Relaxed structures: ZrTi3Ge2

In ZrTi3Ge2, every Zr atom was replaced by Nb, Hf or Ta. Each began in the structure of ZrTi3Ge2, and the atoms and the lattice relaxed within its symmetry.

ZrTi3Ge2 (I4mm), relaxed in vdW-DF3-opt2 (Quantum ESPRESSO):
{"group": "I4mm", "cell": {"a": 3.721, "c": 14.654}, "sites": [["Ge", "2a", 0, 0, 0.1836], ["Ge", "2a", 0, 0, 0.4522], ["Ti", "2a", 0, 0, 0.6405], ["Ti", "4b", 0, 0.5, 0.3166], ["Zr", "2a", 0, 0, 0.9988]]}

ZrTi3Ge2 (I4mm), relaxed in LDA (VASP):
{"group": "I4mm", "cell": {"a": 3.671, "c": 14.547}, "sites": [["Ge", "2a", 0, 0, 0.1837], ["Ge", "2a", 0, 0, 0.4521], ["Ti", "2a", 0, 0, 0.6401], ["Ti", "4b", 0, 0.5, 0.3166], ["Zr", "2a", 0, 0, 0.9993]]}

ZrTi3Ge2 (I4mm), relaxed in r2SCAN+D3(BJ)-ATM (our DFT code):
{"group": "I4mm", "cell": {"a": 3.731, "c": 14.636}, "sites": [["Ge", "2a", 0, 0, 0.1838], ["Ge", "2a", 0, 0, 0.4519], ["Ti", "2a", 0, 0, 0.6416], ["Ti", "4b", 0, 0.5, 0.3164], ["Zr", "2a", 0, 0, 0.9983]]}

ZrTi3Ge2 (I4mm), relaxed in HSE06 (our DFT code):
{"group": "I4mm", "cell": {"a": 3.742, "c": 14.617}, "sites": [["Ge", "2a", 0, 0, 0.1842], ["Ge", "2a", 0, 0, 0.4517], ["Ti", "2a", 0, 0, 0.642], ["Ti", "4b", 0, 0.5, 0.3162], ["Zr", "2a", 0, 0, 0.9982]]}

ZrTi3Ge2 (I4mm), relaxed in optB88-vdW (CP2K):
{"group": "I4mm", "cell": {"a": 3.761, "c": 14.783}, "sites": [["Ge", "2a", 0, 0, 0.1834], ["Ge", "2a", 0, 0, 0.4525], ["Ti", "2a", 0, 0, 0.6407], ["Ti", "4b", 0, 0.5, 0.3166], ["Zr", "2a", 0, 0, 0.9986]]}

NbTi3Ge2 (I4mm), relaxed in PBEsol (our DFT code):
{"group": "I4mm", "cell": {"a": 3.632, "c": 14.419}, "sites": [["Ge", "2a", 0, 0, 0.1821], ["Ge", "2a", 0, 0, 0.4539], ["Nb", "2a", 0, 0, 0.9993], ["Ti", "2a", 0, 0, 0.6377], ["Ti", "4b", 0, 0.5, 0.3176]]}

NbTi3Ge2 (I4mm), relaxed in vdW-DF3-opt2 (Quantum ESPRESSO):
{"group": "I4mm", "cell": {"a": 3.648, "c": 14.47}, "sites": [["Ge", "2a", 0, 0, 0.182], ["Ge", "2a", 0, 0, 0.4541], ["Nb", "2a", 0, 0, 0.9992], ["Ti", "2a", 0, 0, 0.6379], ["Ti", "4b", 0, 0.5, 0.3176]]}

NbTi3Ge2 (I4mm), relaxed in LDA (VASP):
{"group": "I4mm", "cell": {"a": 3.602, "c": 14.375}, "sites": [["Ge", "2a", 0, 0, 0.1822], ["Ge", "2a", 0, 0, 0.4539], ["Nb", "2a", 0, 0, 0.9998], ["Ti", "2a", 0, 0, 0.6374], ["Ti", "4b", 0, 0.5, 0.3175]]}

NbTi3Ge2 (I4mm), relaxed in r2SCAN+D3(BJ)-ATM (our DFT code):
{"group": "I4mm", "cell": {"a": 3.654, "c": 14.439}, "sites": [["Ge", "2a", 0, 0, 0.182], ["Ge", "2a", 0, 0, 0.4541], ["Nb", "2a", 0, 0, 0.9989], ["Ti", "2a", 0, 0, 0.6384], ["Ti", "4b", 0, 0.5, 0.3175]]}

NbTi3Ge2 (I4mm), relaxed in HSE06 (our DFT code):
{"group": "I4mm", "cell": {"a": 3.66, "c": 14.421}, "sites": [["Ge", "2a", 0, 0, 0.1823], ["Ge", "2a", 0, 0, 0.4538], ["Nb", "2a", 0, 0, 0.9989], ["Ti", "2a", 0, 0, 0.6384], ["Ti", "4b", 0, 0.5, 0.3175]]}

NbTi3Ge2 (I4mm), relaxed in optB88-vdW (CP2K):
{"group": "I4mm", "cell": {"a": 3.686, "c": 14.602}, "sites": [["Ge", "2a", 0, 0, 0.1817], ["Ge", "2a", 0, 0, 0.4544], ["Nb", "2a", 0, 0, 0.999], ["Ti", "2a", 0, 0, 0.6382], ["Ti", "4b", 0, 0.5, 0.3176]]}

HfTi3Ge2 (I4mm), relaxed in PBEsol (our DFT code):
{"group": "I4mm", "cell": {"a": 3.694, "c": 14.528}, "sites": [["Ge", "2a", 0, 0, 0.1833], ["Ge", "2a", 0, 0, 0.4526], ["Hf", "2a", 0, 0, 0.9986], ["Ti", "2a", 0, 0, 0.6397], ["Ti", "4b", 0, 0.5, 0.3171]]}

HfTi3Ge2 (I4mm), relaxed in vdW-DF3-opt2 (Quantum ESPRESSO):
{"group": "I4mm", "cell": {"a": 3.71, "c": 14.576}, "sites": [["Ge", "2a", 0, 0, 0.1831], ["Ge", "2a", 0, 0, 0.4529], ["Hf", "2a", 0, 0, 0.9985], ["Ti", "2a", 0, 0, 0.6398], ["Ti", "4b", 0, 0.5, 0.317]]}

HfTi3Ge2 (I4mm), relaxed in LDA (VASP):
{"group": "I4mm", "cell": {"a": 3.655, "c": 14.471}, "sites": [["Ge", "2a", 0, 0, 0.183], ["Ge", "2a", 0, 0, 0.4529], ["Hf", "2a", 0, 0, 0.9991], ["Ti", "2a", 0, 0, 0.6392], ["Ti", "4b", 0, 0.5, 0.3171]]}

HfTi3Ge2 (I4mm), relaxed in r2SCAN+D3(BJ)-ATM (our DFT code):
{"group": "I4mm", "cell": {"a": 3.716, "c": 14.55}, "sites": [["Ge", "2a", 0, 0, 0.1832], ["Ge", "2a", 0, 0, 0.4528], ["Hf", "2a", 0, 0, 0.998], ["Ti", "2a", 0, 0, 0.6406], ["Ti", "4b", 0, 0.5, 0.3169]]}

HfTi3Ge2 (I4mm), relaxed in HSE06 (our DFT code):
{"group": "I4mm", "cell": {"a": 3.733, "c": 14.551}, "sites": [["Ge", "2a", 0, 0, 0.1839], ["Ge", "2a", 0, 0, 0.4521], ["Hf", "2a", 0, 0, 0.998], ["Ti", "2a", 0, 0, 0.6411], ["Ti", "4b", 0, 0.5, 0.3167]]}

HfTi3Ge2 (I4mm), relaxed in optB88-vdW (CP2K):
{"group": "I4mm", "cell": {"a": 3.745, "c": 14.69}, "sites": [["Ge", "2a", 0, 0, 0.1825], ["Ge", "2a", 0, 0, 0.4535], ["Hf", "2a", 0, 0, 0.9981], ["Ti", "2a", 0, 0, 0.6401], ["Ti", "4b", 0, 0.5, 0.3171]]}

TaTi3Ge2 (I4mm), relaxed in PBEsol (our DFT code):
{"group": "I4mm", "cell": {"a": 3.629, "c": 14.384}, "sites": [["Ge", "2a", 0, 0, 0.1822], ["Ge", "2a", 0, 0, 0.4537], ["Ta", "2a", 0, 0, 0.9994], ["Ti", "2a", 0, 0, 0.6371], ["Ti", "4b", 0, 0.5, 0.318]]}

TaTi3Ge2 (I4mm), relaxed in vdW-DF3-opt2 (Quantum ESPRESSO):
{"group": "I4mm", "cell": {"a": 3.645, "c": 14.432}, "sites": [["Ge", "2a", 0, 0, 0.1821], ["Ge", "2a", 0, 0, 0.4539], ["Ta", "2a", 0, 0, 0.9993], ["Ti", "2a", 0, 0, 0.6373], ["Ti", "4b", 0, 0.5, 0.3179]]}

TaTi3Ge2 (I4mm), relaxed in LDA (VASP):
{"group": "I4mm", "cell": {"a": 3.597, "c": 14.339}, "sites": [["Ge", "2a", 0, 0, 0.1822], ["Ge", "2a", 0, 0, 0.4538], ["Ta", "2a", 0, 0, 0], ["Ti", "2a", 0, 0, 0.6367], ["Ti", "4b", 0, 0.5, 0.3179]]}

TaTi3Ge2 (I4mm), relaxed in r2SCAN+D3(BJ)-ATM (our DFT code):
{"group": "I4mm", "cell": {"a": 3.647, "c": 14.399}, "sites": [["Ge", "2a", 0, 0, 0.182], ["Ge", "2a", 0, 0, 0.454], ["Ta", "2a", 0, 0, 0.999], ["Ti", "2a", 0, 0, 0.6377], ["Ti", "4b", 0, 0.5, 0.3179]]}

TaTi3Ge2 (I4mm), relaxed in HSE06 (our DFT code):
{"group": "I4mm", "cell": {"a": 3.657, "c": 14.397}, "sites": [["Ge", "2a", 0, 0, 0.1825], ["Ge", "2a", 0, 0, 0.4534], ["Ta", "2a", 0, 0, 0.9991], ["Ti", "2a", 0, 0, 0.6378], ["Ti", "4b", 0, 0.5, 0.3178]]}

TaTi3Ge2 (I4mm), relaxed in optB88-vdW (CP2K):
{"group": "I4mm", "cell": {"a": 3.678, "c": 14.553}, "sites": [["Ge", "2a", 0, 0, 0.1815], ["Ge", "2a", 0, 0, 0.4544], ["Ta", "2a", 0, 0, 0.9991], ["Ti", "2a", 0, 0, 0.6375], ["Ti", "4b", 0, 0.5, 0.318]]}
